Relaxed structures: amorphous SiO2/HfO2 with an oxide layer of 75% Pm and 25% Ga

Each slab has the added oxide between SiO2 below and HfO2 above. Learned potentials melted, quenched and relaxed it. DFT then relaxed only its middle, for up to 12 steps.

A slab (Ga2Hf24O108Pm6Si24), relaxed in r2SCAN:
164
Lattice="10.5 0 0 0 10.5 0 0 0 29" pbc="T T F"
O 2.17 0.05 5.127
O 9.89 1.242 5.087
O 4.675 0.869 5.153
O 7.197 1.579 5.33
O 4.207 8.718 5.489
O 5.341 3.475 5.608
Si 0.76 0.581 5.78
Si 3.661 10.243 5.757
Si 5.706 1.906 5.872
O 4.379 6.017 5.867
O 2.787 3.875 5.969
Si 8.631 1.666 6.08
Si 4.265 4.461 6.322
Si 4.683 7.5 6.479
O 0.191 9.733 6.487
O 0.354 4.46 6.638
O 1.183 1.843 6.705
O 8.65 3.185 6.669
O 6.298 7.531 6.741
Si 1.56 3.396 6.917
O 8.454 5.859 7.044
O 8.646 0.603 7.322
Si 9.352 4.511 7.273
O 3.704 10.429 7.382
O 5.608 1.663 7.489
Si 7.62 7.162 7.628
O 8.622 8.437 7.625
Si 9.533 9.768 7.629
O 3.813 7.754 7.835
O 4.452 4.374 7.946
Si 4.726 0.668 8.412
O 2.054 3.38 8.462
O 9.582 4.357 8.869
Si 3.22 4.375 9.024
O 10.327 9.769 9.047
O 2.577 5.85 9.138
O 6.995 6.828 9.098
O 5.69 10.101 9.183
Si 3.228 7.318 9.262
O 3.979 1.473 9.597
O 2.015 8.298 9.673
Si 0.438 8.606 10.022
O 9.965 7.344 10.092
O 4.542 7.26 10.261
O 3.897 4.049 10.432
Si 9.633 3.974 10.42
Si 6.149 7.145 10.445
O 9.301 2.407 10.647
Si 6.257 10.102 10.711
O 7.47 0.633 10.838
O 0.641 4.258 10.946
O 6.738 8.586 11.035
Si 3.748 1.013 11.125
O 2.451 0.114 11.206
O 8.572 4.793 11.376
O 6.669 6.153 11.605
O 0.4 9.176 11.581
O 5.033 0.132 11.666
Si 8.289 1.733 11.701
Si 3.946 3.888 12.034
Pm 9.036 7.136 12.074
O 3.735 2.245 12.194
O 7.327 2.873 12.367
Si 7.06 4.59 12.351
Si 1.792 9.639 12.36
Si 1.006 4.592 12.489
O 5.386 4.313 12.573
O 2.666 4.717 12.638
O 9.141 0.888 12.839
O 2.585 8.344 12.805
O 0.421 6.061 12.872
O 0.448 3.495 13.487
O 1.598 0.106 13.633
O 6.882 10.401 13.684
O 7.615 5.214 13.797
O 8.992 8.695 13.801
Si 8.439 10.232 13.881
Pm 5.094 1.098 14.195
Pm 1.914 6.939 14.372
Pm 0.375 1.6 14.572
O 3.969 3.106 14.788
O 4.114 6.388 14.883
O 4.248 9.609 15.165
O 9.145 0.25 15.267
Ga 4.95 7.894 15.466
Hf 7.706 5.885 15.684
O 9.774 6.337 15.746
O 6.781 7.653 15.747
Hf 3.971 4.583 15.908
O 1.403 8.555 15.937
O 6.127 1.627 16.074
O 1.947 5.139 16.064
Pm 9.652 8.698 16.318
O 1.665 1.074 16.509
O 6.025 5.029 16.471
Hf 2.772 9.812 16.635
O 4.058 8.081 17.249
Hf 0.319 5.345 17.28
O 10.293 3.327 17.731
O 8.505 5.34 17.679
O 4.375 0.169 17.783
O 4.37 3.534 17.779
Hf 5.714 1.741 17.91
O 9.905 10.493 17.862
Hf 0.61 1.54 18.167
O 0.14 7.12 18.166
O 7.984 8.524 18.298
Hf 5.766 8.868 18.271
O 7.066 3.103 18.628
Hf 6.092 5.027 18.574
O 6.021 6.975 18.584
O 2.037 5.096 18.723
O 2.171 9.619 18.672
O 6.815 0.195 18.753
Pm 2.632 7.373 19.229
O 2.1 1.858 19.402
Hf 8.81 3.72 19.369
Hf 8.849 6.909 19.361
Hf 8.687 10.283 19.386
Hf 3.186 3.632 19.457
Ga 3.432 0.244 19.587
O 9.633 1.746 19.799
O 4.589 1.812 19.881
O 4.559 5.112 19.904
O 10.06 5.246 19.893
O 4.58 8.954 19.886
O 7.529 5.303 19.954
O 9.767 8.706 20.022
O 3.399 0.043 21.543
O 8.65 0.04 21.537
O 3.408 3.536 21.542
O 8.659 3.53 21.538
O 3.401 7.045 21.546
O 8.653 7.04 21.539
O 0.677 0.04 21.737
O 5.927 0.039 21.739
O 0.687 3.537 21.73
O 5.936 3.538 21.73
O 0.679 7.039 21.737
O 5.928 7.04 21.74
Hf 4.815 1.79 22.026
Hf 10.065 1.789 22.023
Hf 4.819 5.287 22.027
Hf 10.07 5.285 22.021
Hf 4.812 8.791 22.031
Hf 10.064 8.79 22.023
Hf 2.148 0.041 23.127
Hf 7.4 0.038 23.123
Hf 2.152 3.537 23.125
Hf 7.404 3.534 23.121
Hf 2.15 7.04 23.128
Hf 7.403 7.037 23.124
O 3.443 1.79 23.5
O 8.693 1.784 23.496
O 3.447 5.288 23.496
O 8.698 5.284 23.489
O 3.442 8.795 23.503
O 8.694 8.79 23.494
O 1.001 1.793 23.552
O 6.253 1.791 23.551
O 1.006 5.287 23.551
O 6.259 5.286 23.551
O 1.001 8.79 23.55
O 6.254 8.789 23.554

A slab (Ga2Hf24O108Pm6Si24), relaxed in r2SCAN:
164
Lattice="10.5 0 0 0 10.5 0 0 0 29" pbc="T T F"
O 2.688 8.373 5.107
O 5.634 8.903 5.146
O 8.114 7.74 5.204
O 8.917 5.226 5.439
O 0.233 7.231 5.428
O 9.83 2.774 5.651
O 2.514 5.866 5.776
Si 4.132 8.754 5.808
O 1.936 1.716 5.927
O 7.098 3.295 5.855
Si 9.237 6.753 5.867
Si 1.753 7.309 5.954
Si 7.04 8.724 5.95
O 4.581 2.198 6.116
O 4.945 4.82 6.097
Si 8.638 3.799 6.152
O 7.721 10.191 6.17
O 3.812 10.216 6.416
O 10.269 0.332 6.523
Si 0.407 1.832 6.478
Si 5.612 3.394 6.52
Si 3.354 1.25 6.628
Si 3.883 5.871 6.672
O 4.424 7.41 6.696
Si 8.854 0.055 7.282
O 9.16 6.843 7.489
O 6.888 8.104 7.472
O 1.863 7.658 7.574
O 8.757 3.938 7.779
O 0.353 2.418 8.017
O 8.46 1.379 8.132
O 5.71 3.415 8.125
O 3.043 1.366 8.196
O 3.432 5.638 8.227
Si 8.254 7.881 8.344
O 9.001 9.326 8.327
Si 9.342 2.672 8.61
Si 2.546 6.866 8.852
O 3.383 8.07 9.612
Si 5.473 3.308 9.717
Si 3.011 1.538 9.791
O 7.95 7.3 9.781
O 1.604 6.112 9.909
O 3.909 2.892 10.048
O 9.501 2.596 10.203
O 6.408 2.148 10.293
O 3.501 0.146 10.417
O 1.601 2.058 10.479
O 5.795 4.654 10.597
Si 3.528 9.071 10.895
O 10.214 7.907 10.974
Si 8.831 6.957 11.087
Si 0.143 2.045 11.239
O 9.197 5.416 11.18
Pm 2.078 4.702 11.492
O 7.61 0.311 11.56
Si 6.865 1.709 11.802
O 3.92 6.03 11.846
O 2.082 8.929 11.752
O 10.373 0.638 11.983
O 4.601 8.734 12.005
Si 5.164 5.04 12.054
Si 0.871 7.935 12.134
O 0.214 3.303 12.298
O 8.12 7.719 12.32
Hf 8.824 9.597 12.434
O 7.747 2.874 12.489
Ga 9.007 4.141 12.465
O 4.333 3.744 12.601
O 5.58 1.455 12.758
O 1.389 6.567 12.825
O 2.962 1.649 13.229
O 6.164 5.66 13.186
O 0.112 8.734 13.348
Si 4.396 2.314 13.446
Pm 3.694 7.446 13.681
Pm 1.339 0.4 13.899
O 8.733 5.275 13.907
O 8.415 9.979 14.258
Si 7.253 5.76 14.443
O 2.634 9.145 14.846
O 4.664 2.714 14.973
O 10.361 1.927 15.136
Pm 9.926 7.027 15.076
O 7.471 7.223 15.1
O 3.767 5.682 15.189
O 6.854 4.747 15.632
O 0.451 5.12 15.652
Hf 9.062 0.515 15.753
O 0.358 9.783 15.895
O 7.537 1.607 16.082
Hf 4.891 4.339 16.05
Ga 10.351 3.467 16.18
Si 1.756 8.956 16.22
O 1.288 7.415 16.378
Hf 1.952 5.395 17.235
Pm 6.862 8.229 17.349
O 1.212 3.376 17.428
O 2.522 9.731 17.421
O 8.925 3.563 17.469
O 8.464 10.107 17.519
O 3.659 4.056 17.574
O 5.854 6.204 17.564
O 8.643 6.653 17.626
O 5.752 10.327 17.643
O 6.09 3.273 17.727
O 3.224 6.741 17.932
Hf 6.929 1.423 17.953
Hf 7.394 4.908 18.068
O 0.65 5.599 18.785
O 0.274 0.903 19.067
Pm 10.381 3.285 19.247
O 0.253 8.666 19.213
Hf 1.755 10.05 19.197
Hf 4.574 3.39 19.335
Hf 4.542 6.542 19.295
Hf 9.72 6.827 19.35
O 5.59 8.315 19.297
Hf 4.716 10.145 19.418
Hf 9.235 10.136 19.379
O 5.525 1.519 19.546
O 5.864 4.872 19.645
O 8.195 1.371 19.668
O 3.026 1.054 19.762
O 8.566 5.041 19.769
O 8.276 8.381 19.827
O 3.237 4.864 19.938
O 3.112 8.697 19.902
O 4.33 3.174 21.485
O 9.581 3.166 21.488
O 4.336 6.666 21.485
O 9.585 6.669 21.485
O 4.335 10.165 21.488
O 9.584 10.166 21.487
O 1.805 3.167 21.683
O 7.055 3.168 21.681
O 1.811 6.67 21.677
O 7.06 6.669 21.684
O 1.808 10.168 21.683
O 7.058 10.167 21.679
Hf 2.921 1.418 21.972
Hf 8.172 1.418 21.971
Hf 2.923 4.919 21.969
Hf 8.172 4.918 21.971
Hf 2.927 8.419 21.971
Hf 8.176 8.418 21.972
Hf 0.335 3.166 23.071
Hf 5.584 3.168 23.069
Hf 0.342 6.668 23.067
Hf 5.589 6.668 23.071
Hf 0.339 10.165 23.071
Hf 5.592 10.166 23.069
O 4.295 1.423 23.44
O 9.544 1.419 23.444
O 4.292 4.921 23.446
O 9.545 4.921 23.442
O 4.3 8.417 23.445
O 9.551 8.419 23.445
O 1.485 1.417 23.498
O 6.735 1.416 23.494
O 1.485 4.918 23.492
O 6.734 4.917 23.495
O 1.491 8.416 23.494
O 6.741 8.419 23.497

A slab (Ga2Hf24O108Pm6Si24), relaxed in r2SCAN:
164
Lattice="10.5 0 0 0 10.5 0 0 0 29" pbc="T T F"
O 8.064 9.692 5.05
O 6.904 7.275 5.292
O 8.141 2.042 5.492
O 1.685 6.778 5.561
O 9.667 7.594 5.566
O 1.143 9.414 5.555
O 4.306 6.373 5.688
Si 8.178 8.204 5.756
O 1.596 1.596 5.869
O 2.412 4.269 5.929
Si 8.206 0.493 6.045
Si 0.683 7.931 6.089
O 10.346 3.455 6.244
Si 2.838 5.842 6.215
Si 5.647 7.048 6.344
Si 0.858 0.258 6.437
Si 1.409 3.101 6.502
O 9.749 0.4 6.559
Si 8.802 3.103 6.568
O 8.108 4.556 6.743
O 6.993 0.261 7.14
O 5.395 8.51 7.073
O 7.948 8.412 7.376
O 6.148 6.028 7.492
O 0.767 7.976 7.72
O 2.857 6.079 7.809
Si 6.639 9.309 7.809
O 8.52 2.298 7.965
O 1.36 10.481 7.96
O 1.627 2.932 8.089
Si 7.375 5.182 8.06
Si 0.899 9.18 8.81
O 8.544 5.953 8.883
O 6.852 3.969 8.994
Si 2.242 5.601 9.221
Si 2.509 2.792 9.419
Si 8.001 2.868 9.381
O 0.641 5.451 9.355
O 6.44 9.586 9.366
O 3.689 1.694 9.588
O 3.159 4.28 9.577
O 10.037 9.344 9.733
Si 9.604 5.272 9.942
O 9.26 3.669 10.003
O 2.047 8.888 9.964
O 7.32 1.641 10.142
O 2.858 6.537 10.364
Si 6.791 0.163 10.53
O 1.46 2.695 10.613
Si 4.147 1.438 11.173
Si 2.502 7.897 11.217
Si 9.677 9.929 11.232
O 5.394 0.373 11.328
O 0.044 0.773 11.38
O 9.357 5.939 11.362
O 8.036 10.051 11.372
Pm 4.363 5.114 11.749
Si 1.327 1.64 11.833
O 4.686 2.821 11.769
O 2.782 0.871 11.881
O 3.858 8.005 12.078
O 1.258 7.552 12.187
O 7.727 4.105 12.468
O 9.964 9.169 12.622
O 2.493 4.686 12.813
Si 8.799 5.26 12.793
O 1.026 2.454 13.166
O 10.237 4.693 13.419
Si 1.206 4.047 13.545
Si 0.748 8.479 13.463
Pm 6.302 2.702 13.671
O 5.219 4.939 13.715
O 8.188 6.415 13.744
O 2.106 9.258 13.936
Ga 3.826 8.268 14.008
Pm 7.875 8.758 14.339
O 5.542 8.597 14.519
O 7.485 0.731 14.828
O 10.477 8.115 14.813
O 3.08 6.827 14.938
O 1.675 4.045 15.109
Hf 3.813 4.74 15.112
O 4.584 2.819 15.192
O 7.752 3.25 15.314
Si 7.976 1.77 16.025
Pm 7.455 5.49 15.961
O 7.385 7.852 16.21
O 9.585 1.692 16.381
O 5.01 5.604 16.39
Pm 1.794 8.462 16.361
O 3.807 9.442 16.398
Hf 0.233 3.539 16.543
O 9.586 5.212 16.616
Hf 5.529 8.427 16.856
Pm 4.732 1.343 17.189
O 7.126 1.648 17.391
O 1.325 2.171 17.582
O 1.333 4.576 17.844
O 3.928 3.429 17.857
O 5.99 9.954 17.93
O 6.881 4.31 17.953
O 0.917 7.2 18.124
O 0.946 10.032 18.061
O 5.753 7.027 18.326
Hf 5.04 5.049 18.385
Hf 10.094 1.292 18.531
O 9.574 3.377 18.456
O 8.93 10.033 18.602
Hf 10.043 5.499 18.66
O 8.904 7.294 18.719
Ga 10.162 8.663 18.756
O 3.381 1.267 19.074
Hf 2.312 3.217 19.083
O 3.241 8.583 19.284
O 3.343 5.32 19.48
Hf 7.173 0.105 19.568
Hf 7.674 3.374 19.644
Hf 2.273 10.279 19.693
Hf 2.216 6.917 19.764
Hf 7.236 6.868 19.771
O 8.645 1.596 19.924
O 6.141 1.805 20.049
O 8.558 5.185 20.004
O 0.957 1.596 20.062
O 6.041 5.165 20.196
O 0.818 5.381 20.21
O 6.582 8.739 20.233
O 0.77 8.676 20.255
O 2.082 3.459 21.811
O 7.338 3.456 21.819
O 7.337 6.949 21.816
O 2.087 6.955 21.811
O 2.082 10.452 21.81
O 7.332 10.458 21.817
O 4.808 3.455 22.004
O 10.058 3.459 22.015
O 4.81 6.955 22.012
O 10.059 6.958 22.007
O 4.806 10.458 22.013
O 10.052 10.455 22.002
Hf 0.668 1.705 22.291
Hf 5.923 1.707 22.302
Hf 0.673 5.209 22.296
Hf 5.925 5.204 22.299
Hf 0.672 8.709 22.292
Hf 5.92 8.706 22.299
Hf 3.334 3.454 23.395
Hf 8.586 3.456 23.405
Hf 3.334 6.954 23.398
Hf 8.588 6.955 23.4
Hf 3.332 10.455 23.397
Hf 8.586 10.454 23.399
O 2.035 1.705 23.763
O 4.477 1.71 23.823
O 7.288 1.709 23.778
O 9.73 1.701 23.819
O 2.037 5.21 23.773
O 4.479 5.201 23.818
O 7.289 5.205 23.777
O 9.732 5.21 23.824
O 2.039 8.707 23.767
O 4.48 8.704 23.823
O 7.291 8.705 23.769
O 9.733 8.708 23.82

A slab (Ga2Hf24O108Pm6Si24), relaxed in r2SCAN:
164
Lattice="10.5 0 0 0 10.5 0 0 0 29" pbc="T T F"
O 3.106 8.949 5.081
O 0.48 10.253 5.111
O 5.95 8.423 5.233
O 4.925 0.256 5.562
O 8.492 9.428 5.669
O 8.967 1.576 5.811
Si 4.584 9.181 5.759
Si 1.683 9.349 5.804
O 7.892 6.78 5.908
Si 9.61 0.079 5.989
Si 7.364 8.308 6.077
O 0.907 7.991 6.198
O 6.48 2.259 6.325
O 8.209 4.13 6.501
O 10.202 5.732 6.62
Si 8.014 2.541 6.733
Si 5.309 1.259 6.766
Si 8.597 5.654 6.851
O 3.987 2.076 7.135
O 2.145 10.183 7.116
Si 0.682 6.831 7.276
O 4.511 8.769 7.353
O 10.131 0.107 7.546
O 2.105 6.207 7.648
O 7.072 8.589 7.66
O 5.833 0.377 8.029
Si 1.116 0.447 8.11
O 1.533 2.036 8.095
O 8.243 2.182 8.305
Si 3.064 2.583 8.333
Si 5.747 9.278 8.299
O 3.358 4.165 8.4
O 8.265 6.064 8.401
O 0.012 7.313 8.681
Si 2.675 5.5 8.968
Si 9.168 6.816 9.532
O 1.183 10.41 9.589
O 3.612 1.965 9.748
O 3.688 6.493 9.764
O 5.597 8.752 9.793
Si 8.248 2.111 9.924
O 1.587 4.986 10.05
O 8.005 7.703 10.283
O 7.941 0.568 10.444
O 9.786 2.405 10.446
O 7.3 3.121 10.716
O 9.828 6.087 10.812
Si 6.543 8.03 10.88
O 5.451 0.605 11.036
Si 1.442 10.236 11.139
Si 4.017 1.282 11.15
Si 4.03 6.376 11.354
O 2.959 0.108 11.527
O 1.638 2.78 11.505
Si 1.987 4.36 11.494
O 5.618 6.805 11.499
O 1.188 8.7 11.459
Si 6.9 0.333 11.68
O 3.545 4.838 11.746
Si 0.13 2.174 11.794
O 0.412 0.595 12.049
O 6.864 9.167 12.039
O 3.096 7.258 12.334
O 4.123 2.252 12.428
Si 10.062 5.877 12.4
O 0.892 4.898 12.566
Si 1.707 7.968 12.791
Pm 7.442 3.517 12.918
O 7.247 1.109 13.03
O 9.974 2.814 13.134
O 8.716 5.408 13.072
O 0.337 7.121 13.178
Si 3.997 2.742 13.954
O 1.925 8.788 14.135
O 2.587 3.452 14.21
O 5.373 3.558 14.271
Pm 7.631 8.647 14.448
Ga 0.8 3.369 14.487
O 6.153 7.065 14.905
O 4.191 1.554 15.1
O 7.744 3.528 15.334
O 9.039 7.237 15.281
O 0.46 1.714 15.403
Pm 2.22 0.079 15.507
O 0.052 4.429 15.805
O 3.264 6.402 15.772
Pm 0.81 7.091 15.763
Hf 6.015 2.355 15.943
Ga 4.689 7.515 15.951
O 7.628 1.153 16.14
Hf 9.241 2.41 16.225
Pm 7.675 5.777 16.306
O 4.014 9.247 16.418
O 7.043 9.093 16.45
O 0.772 9.193 16.645
O 5.706 3.631 17.355
Pm 3.756 4.893 17.53
O 5.52 6.613 17.553
O 5.594 1.088 17.753
O 1.926 3.431 17.753
O 9.076 3.591 17.817
O 1.73 6.174 17.844
O 9.479 6.278 17.771
O 2.243 0.569 17.934
O 9.365 1.054 17.885
Hf 7.423 10.322 17.852
Hf 0.333 4.636 18.17
Hf 4.158 10.105 18.274
Hf 0.26 10.052 18.376
O 8.888 9.092 18.607
O 5.957 9.221 18.897
O 3.567 8.462 19.2
Hf 2.165 2.178 19.395
Hf 5.535 7.344 19.418
Hf 5.664 2.396 19.473
O 3.895 3.311 19.458
Hf 2.12 7.154 19.546
Hf 9.254 7.309 19.453
O 0.615 8.476 19.536
Hf 8.961 2.369 19.569
O 0.342 3.303 19.71
O 7.43 0.886 19.836
O 7.308 3.446 19.772
O 7.385 6.577 19.826
O 3.941 0.818 19.943
O 3.904 6.039 19.86
O 0.499 0.789 19.972
O 0.338 5.944 19.975
O 2.145 1.989 21.592
O 5.646 1.989 21.596
O 9.146 1.99 21.596
O 2.147 7.241 21.601
O 5.646 7.237 21.599
O 9.15 7.241 21.598
O 2.15 4.713 21.791
O 5.648 4.71 21.793
O 9.149 4.714 21.796
O 2.149 9.962 21.794
O 5.649 9.96 21.79
O 9.148 9.962 21.792
Hf 0.398 0.576 22.077
Hf 3.9 0.574 22.076
Hf 7.4 0.576 22.079
Hf 0.399 5.829 22.083
Hf 3.899 5.827 22.081
Hf 7.399 5.825 22.081
Hf 2.149 3.238 23.178
Hf 5.648 3.238 23.182
Hf 9.148 3.238 23.182
Hf 2.147 8.491 23.186
Hf 5.648 8.489 23.183
Hf 9.148 8.49 23.183
O 0.398 1.943 23.549
O 3.898 1.943 23.547
O 7.399 1.942 23.553
O 0.401 4.384 23.606
O 3.898 4.384 23.606
O 7.397 4.384 23.608
O 0.397 7.195 23.557
O 3.9 7.193 23.555
O 7.399 7.194 23.552
O 0.398 9.637 23.606
O 3.899 9.636 23.607
O 7.397 9.635 23.607

A slab (Ga2Hf24O108Pm6Si24), relaxed in r2SCAN:
164
Lattice="10.5 0 0 0 10.5 0 0 0 29" pbc="T T F"
O 5.563 3.87 5.103
O 8.309 4.967 5.117
O 2.836 3.386 5.338
O 0.028 6.51 5.377
O 0.514 9.245 5.493
O 0.252 3.848 5.601
O 1.137 1.319 5.795
Si 7.028 4.199 5.805
Si 9.777 5.136 5.839
O 6.629 0.207 5.998
O 9.182 0.542 6.017
O 7.637 2.713 6.013
Si 4.324 3.213 5.979
O 4.456 1.588 6.108
Si 1.472 2.885 6.074
Si 0.607 7.782 6.207
O 4.326 9.26 6.157
Si 0.201 0.11 6.328
Si 5.103 0.162 6.55
Si 7.81 1.194 6.513
O 2.194 7.564 6.525
O 6.644 5.121 7.1
Si 3.623 8.075 7.096
O 4.559 6.758 7.309
O 4.365 4.037 7.402
O 9.522 5.233 7.426
O 10.154 7.907 7.53
O 1.792 2.909 7.665
Si 5.218 5.362 7.868
O 0.399 10.289 7.949
O 7.838 1.337 8.115
O 5.194 0.178 8.157
O 3.38 8.829 8.521
O 10.096 2.332 8.78
Si 10.381 8.952 8.762
Si 8.861 5.482 8.905
Si 1.153 2.518 9.043
Si 8.549 2.439 9.127
O 8.118 4.029 9.093
O 7.89 6.778 9.281
O 5.261 5.285 9.466
O 8.981 9.15 9.504
Si 5.428 0.043 9.733
O 1.819 1.239 9.708
O 2.171 6.383 9.678
Si 2.591 7.997 9.781
O 1.078 8.62 9.815
O 1.498 3.835 9.862
O 10.082 5.656 10.043
O 6.399 9.21 9.954
Si 7.766 8.252 10.136
O 6.026 1.469 10.241
Si 1.16 5.303 10.359
O 4.027 0.149 10.563
O 8.369 2.103 10.705
Si 2.674 0.906 11.026
O 3.591 8.05 11.031
Si 5.312 5.025 11.065
Si 6.871 2.291 11.325
O 6.427 3.875 11.422
O 3.923 4.53 11.705
O 5.658 6.465 11.72
O 8.049 8.022 11.694
O 2.727 2.313 11.868
O 1.388 4.977 11.968
O 1.896 10.354 11.964
Si 4.594 7.655 12.292
Si 2.61 3.877 12.377
O 6.83 1.637 12.792
O 5.475 8.881 12.87
Pm 8.721 6.29 13.097
O 3.707 6.983 13.434
O 8.829 3.894 13.552
Pm 7.375 9.755 13.648
Hf 1.946 10.321 13.906
O 2.421 3.709 13.98
O 9.174 8.328 14.208
Hf 7.324 2.945 14.407
O 0.668 1.073 14.638
O 7.043 6.067 14.554
O 5.405 3.591 14.686
O 3.531 0.679 14.771
O 1.489 8.709 14.892
O 8.092 1.255 14.991
Pm 0.106 3.361 15.072
Pm 4.77 6.191 15.192
O 9.906 5.916 15.301
Hf 3.74 2.771 15.531
Hf 10.338 7.947 15.76
O 6.761 9.805 15.962
O 8.2 3.733 16.267
Hf 8.03 5.735 16.28
O 4.775 8.217 16.27
O 1.902 2.555 16.442
O 3.598 4.655 16.5
Hf 4.357 10.181 16.513
O 10.027 9.817 16.632
Hf 0.95 0.787 16.808
O 8.385 7.652 16.822
Hf 8.272 0.393 16.9
O 4.783 1.713 16.856
O 9.84 2.053 16.995
O 6.179 6.118 17.202
O 2.563 10.169 17.366
Hf 6.436 8.378 17.591
O 0.776 7.286 17.693
Si 3.528 4.831 18.13
O 7.54 1.721 18.182
O 5.339 9.968 18.238
Hf 8.773 3.295 18.398
O 8.402 5.375 18.355
O 7.968 9.541 18.422
O 3.659 6.393 18.605
O 0.781 0.991 18.841
O 4.83 4.064 18.792
O 2.155 4.31 18.784
Pm 9.169 7.73 19.013
Hf 6.359 5.471 19.139
Pm 5.444 1.654 19.162
Ga 1.576 2.648 19.278
Hf 1.988 7.419 19.252
O 6.833 7.398 19.433
Ga 2.225 10.453 19.4
O 3.183 1.608 19.517
O 10.381 3.437 19.612
O 3.24 8.907 19.674
O 7.171 3.688 19.752
O 0.525 8.822 19.777
O 1.882 10.47 21.338
O 5.387 10.468 21.337
O 8.885 10.472 21.338
O 1.891 5.221 21.351
O 5.39 5.22 21.351
O 8.892 5.225 21.358
O 1.886 2.694 21.543
O 5.389 2.693 21.54
O 8.888 2.697 21.546
O 1.89 7.941 21.535
O 5.388 7.939 21.536
O 8.889 7.943 21.544
Hf 0.139 3.811 21.839
Hf 3.638 3.809 21.832
Hf 7.138 3.811 21.837
Hf 0.14 9.059 21.82
Hf 3.639 9.057 21.818
Hf 7.138 9.056 21.822
Hf 1.885 1.219 22.926
Hf 5.386 1.219 22.925
Hf 8.885 1.219 22.927
Hf 1.892 6.474 22.933
Hf 5.389 6.473 22.934
Hf 8.891 6.476 22.94
O 0.146 5.178 23.315
O 3.642 5.177 23.306
O 7.139 5.178 23.312
O 0.134 10.424 23.295
O 3.637 10.426 23.289
O 7.135 10.424 23.294
O 0.136 2.365 23.36
O 3.636 2.366 23.355
O 7.135 2.366 23.359
O 0.143 7.622 23.354
O 3.64 7.622 23.354
O 7.138 7.62 23.355

A slab (Ga2Hf24O108Pm6Si24), relaxed in r2SCAN:
164
Lattice="10.5 0 0 0 10.5 0 0 0 29" pbc="T T F"
O 8.124 0.929 5.19
O 7.974 6.078 5.334
O 9.106 3.44 5.391
O 7.489 8.835 5.407
O 5.513 0.102 5.503
O 0.269 1.223 5.462
Si 9.298 1.867 5.828
Si 7.098 10.354 5.852
O 2.879 0.58 6.002
O 4.642 2.486 6.095
Si 8.251 4.642 6.113
O 5.643 7.14 6.127
Si 7.268 7.373 6.088
O 6.774 4.021 6.312
O 4.247 4.987 6.35
O 1.047 9.253 6.267
Si 1.318 0.357 6.383
Si 4.408 0.924 6.387
O 2.831 7.26 6.446
Si 5.257 3.793 6.781
Si 4.265 6.544 6.77
Si 1.547 7.996 7.173
O 9.171 1.807 7.448
O 7.22 0.104 7.464
O 9.016 5.047 7.502
O 0.276 7.023 7.456
O 8.074 7.434 7.521
O 1.049 0.831 7.92
O 4.71 0.629 7.977
Si 9.333 6.546 8.076
O 5.75 8.758 8.28
O 5.366 3.629 8.394
O 4.401 6.579 8.392
Si 6.03 10.327 8.518
Si 10.263 1.562 8.601
O 2.059 8.61 8.581
O 2.837 3.448 8.954
O 0.238 3.126 9.17
O 1.833 5.796 9.39
Si 5.04 7.67 9.364
Si 4.344 3.492 9.658
Si 1.553 4.154 9.705
O 9.428 6.664 9.669
O 9.492 0.86 9.785
Si 2.195 7.415 9.803
O 6.416 0.339 9.978
O 3.694 7.891 10.32
O 6.114 7.015 10.37
O 4.582 2.152 10.534
O 4.557 4.803 10.601
Pm 8.539 3.046 10.786
O 1.075 7.651 10.941
O 9.433 9.084 10.926
Si 9.943 7.541 10.961
Si 10.132 0.034 11.086
O 1.194 0.087 11.145
Si 5.681 1.138 11.249
O 1.337 4.032 11.299
O 7.111 4.66 11.255
Si 5.824 5.627 11.287
O 6.824 2.053 11.931
O 4.957 10.495 12.123
O 9.459 1.034 12.189
O 9.383 6.756 12.216
O 9.499 3.962 12.533
Si 0.628 4.034 12.827
O 5.566 6.079 12.805
Pm 2.647 10.383 12.905
Pm 5.6 8.386 13.319
O 3.297 8.301 13.38
O 0.807 2.518 13.466
O 7.85 8.433 13.578
Si 10.117 1.435 13.663
Pm 7.174 3.829 13.734
Si 8.935 7.263 13.723
O 1.313 5.106 13.769
O 0.46 0.117 14.022
O 3.51 1.29 14.352
O 10.361 7.683 14.408
O 8.215 5.97 14.474
O 8.846 1.839 14.57
O 6.167 1.989 14.732
Pm 2.315 6.95 14.793
Si 4.774 1.288 15.286
Ga 0.128 9.32 15.282
O 5.56 7.561 15.464
O 5.553 10.294 15.481
O 6.092 4.581 15.58
O 1.839 8.943 15.738
Hf 7.52 0.622 15.75
Ga 6.866 6.253 15.752
O 8.951 9.695 15.881
O 4.393 2.047 16.699
O 7.546 2.021 17.191
O 3.477 7.328 17.169
O 7.519 7.282 17.189
Hf 5.354 8.572 17.238
Pm 1.987 3.422 17.285
O 0.072 2.125 17.36
O 0.109 4.75 17.438
O 3.926 4.681 17.403
Hf 5.617 3.623 17.529
O 0.231 7.5 17.47
O 7.105 9.932 17.507
O 3.812 9.863 17.586
O 0.294 9.957 17.631
O 7.436 4.628 17.658
Hf 2.004 8.709 17.839
Hf 9.054 8.691 17.838
Hf 9.107 3.409 17.954
O 5.515 7.267 18.808
O 2.221 1.904 18.864
Hf 3.727 6.054 18.923
Hf 3.92 0.776 19.028
Hf 0.35 0.901 18.992
O 5.567 2.072 18.979
Hf 0.295 6.086 18.99
Hf 7.289 6.123 19.035
Hf 7.236 0.818 19.067
O 2.036 4.739 19.347
O 2.045 7.251 19.275
O 8.981 7.255 19.299
O 9.008 2.008 19.38
O 5.546 4.768 19.4
O 8.961 9.978 19.424
O 9.104 4.734 19.527
O 2.058 9.998 19.497
O 5.576 10.052 19.535
O 0.295 0.639 21.127
O 3.795 0.646 21.124
O 7.295 0.647 21.126
O 0.299 5.889 21.131
O 3.796 5.898 21.128
O 7.295 5.899 21.131
O 0.298 3.364 21.321
O 3.796 3.372 21.324
O 7.299 3.373 21.319
O 0.296 8.613 21.312
O 3.797 8.62 21.326
O 7.295 8.62 21.324
Hf 2.046 4.485 21.613
Hf 5.548 4.489 21.609
Hf 9.05 4.487 21.613
Hf 2.045 9.734 21.605
Hf 5.546 9.737 21.611
Hf 9.047 9.736 21.606
Hf 0.296 1.896 22.712
Hf 3.795 1.899 22.709
Hf 7.296 1.903 22.708
Hf 3.795 7.149 22.715
Hf 0.296 7.151 22.71
Hf 7.296 7.152 22.715
O 2.045 0.604 23.077
O 5.543 0.609 23.08
O 9.045 0.606 23.079
O 2.044 3.046 23.142
O 5.549 3.049 23.134
O 9.046 3.048 23.139
O 2.049 5.856 23.085
O 5.544 5.858 23.083
O 9.046 5.858 23.084
O 2.041 8.298 23.136
O 5.546 8.3 23.143
O 9.05 8.3 23.135
